Relaxed structures: Zn4ZrSb2As2

The amount of S in Zn4ZrSb2As2 was varied, by putting it in place of one As atom (4-fold site) in cells of 36 and 18 atoms. In each cell the atoms and the lattice relaxed.

S substituting for As (4-fold site) in Zn4ZrSb2As2 (P4/mmm), 12.5% S, relaxed in PBEsol (doubtful: the k-mesh, or the interpolation on it, may be too coarse):
{"group": "I4/mmm", "cell": {"a": 7.845, "c": 25.334}, "sites": [["As", "2b", 0, 0, 0.5], ["As", "4c", 0, 0.5, 0], ["As", "4d", 0, 0.5, 0.25], ["As", "4e", 0, 0, 0.2506], ["S", "2a", 0, 0, 0], ["Sb", "16m", 0.2499, 0.2499, 0.1137], ["Zn", "16n", 0, 0.2498, 0.1826], ["Zn", "16n", 0, 0.2509, 0.3178], ["Zr", "8h", 0.248, 0.248, 0]]}

S substituting for As (4-fold site) in Zn4ZrSb2As2 (P4/mmm), 25% S, relaxed in PBEsol (doubtful: the k-mesh, or the interpolation on it, may be too coarse):
{"group": "I4/mmm", "cell": {"a": 5.545, "c": 25.264}, "sites": [["As", "2b", 0, 0, 0.5], ["As", "4e", 0, 0, 0.2487], ["S", "2a", 0, 0, 0], ["Sb", "8g", 0, 0.5, 0.1137], ["Zn", "16m", 0.2482, 0.2482, 0.3177], ["Zr", "4c", 0, 0.5, 0]]}
